Relaxed surfaces of CsPS3 (Immm)

Miller indices refer to the conventional cell with roughly a = 9.1 Å, b = 7.1 Å, c = 9.4 Å. A slab's termination, or an adsorbate's site, needn't be the most stable one. Unless it was free, the lattice is the bulk crystal's, which may come from another functional.

A (110) slab (6 Cs, 6 P and 18 S atoms), relaxed in r2SCAN:
30
Lattice="7.5356 0 0 1.4317 7.3983 0 0 0 30.6866" pbc="T T F"
Cs 8.479 6.995 8.265
S 7.933 3.233 8.39
S 4.681 7.174 8.39
S 4.59 3.787 8.637
P 6.434 3.378 9.661
P 4.538 5.675 9.661
S 6.422 5.298 10.643
S 6.209 1.927 10.984
S 3.072 5.73 10.984
Cs 2.438 2.011 11.173
Cs 5.036 4.155 13.856
S 4.395 0.386 14.021
S 1.214 4.241 14.021
S 1.049 0.865 14.371
P 2.935 0.491 15.343
P 1.04 2.788 15.343
S 2.926 2.414 16.315
S 7.115 2.893 16.666
S 4.192 6.436 16.666
Cs 7.906 6.523 16.831
Cs 1.537 1.268 19.513
S 5.301 1.352 19.702
S 2.334 4.948 19.702
S 6.52 5.379 20.043
P 8.403 5.003 21.026
P 6.508 7.3 21.026
S 8.351 6.89 22.05
S 3.578 0.046 22.297
S 0.725 3.504 22.297
Cs 4.463 3.682 22.421

A (101) slab (4 Cs, 4 P and 12 S atoms), relaxed in r2SCAN:
20
Lattice="7.2525 0 0 3.6262 6.6057 0 0 0 26.4119" pbc="T T F"
S 5.548 5.121 8.23
S 8.956 5.121 8.23
Cs 7.252 1.862 8.387
S 3.626 1.401 8.757
P 7.252 5.848 8.89
P 3.626 1.437 10.913
S 7.252 5.904 11.058
Cs 3.626 5.477 11.498
S 1.932 2.185 11.597
S 5.32 2.185 11.597
S 5.32 5.493 14.815
S 9.185 5.493 14.815
Cs 3.626 2.201 14.914
S 7.252 1.774 15.354
P 3.626 6.241 15.499
P 7.252 1.83 17.522
S 3.626 6.277 17.655
Cs 7.252 5.816 18.024
S 1.704 2.557 18.182
S 5.548 2.557 18.182

A (211) slab (6 Cs, 6 P and 18 S atoms), relaxed in r2SCAN:
30
Lattice="7.5356 0 0 2.6138 11.7371 0 0 0 27.0568" pbc="T T F"
S 3.117 11 8.339
S 7.3 10.651 8.72
P 9.134 11.494 9.477
Cs 3.564 7.714 9.845
S 6.276 1.648 9.982
Cs 2.466 1.61 10.106
S 7.276 7.56 10.117
P 7.178 9.49 10.517
S 9.052 10.239 11.25
S 4.297 4.55 11.66
S 5.696 10.095 11.686
S 0.991 4.211 12.345
P 2.876 5.072 12.927
S 2.675 6.98 13.378
Cs 5.104 1.087 13.45
Cs 6.407 6.99 13.606
S 1.3 1.097 13.679
P 1.099 3.005 14.13
S 2.984 3.867 14.712
S 7.213 3.528 15.397
S 8.428 9.72 15.371
S 5.072 9.576 15.807
P 6.946 10.325 16.539
S 4.234 0.517 16.94
Cs 1.509 6.468 16.95
S 5.234 6.429 17.075
Cs 0.411 0.363 17.212
P 4.99 8.321 17.579
S 6.824 9.164 18.337
S 3.471 8.815 18.718

A (010) slab (6 Cs, 6 P and 18 S atoms), relaxed in r2SCAN:
30
Lattice="9.0856 0 0 0 9.5913 0 0 0 27.0225" pbc="T T F"
S 0 2.623 8.286
S 0 6.968 8.286
S 1.55 0 9.8
S 7.536 0 9.8
P 0 1.485 9.882
P 0 8.106 9.882
Cs 2.218 4.796 10.038
Cs 6.868 4.796 10.038
S 0 2.4 11.651
S 0 7.191 11.651
S 4.543 2.302 11.816
S 4.543 7.29 11.816
Cs 2.143 0 13.511
Cs 6.943 0 13.511
P 4.543 3.308 13.511
S 2.984 4.796 13.511
S 6.102 4.796 13.511
P 4.543 6.283 13.511
S 4.543 2.302 15.207
S 4.543 7.29 15.207
S 0 2.4 15.372
S 0 7.191 15.372
Cs 2.218 4.796 16.985
Cs 6.868 4.796 16.985
P 0 1.485 17.14
P 0 8.106 17.14
S 1.55 0 17.223
S 7.536 0 17.223
S 0 2.623 18.737
S 0 6.968 18.737
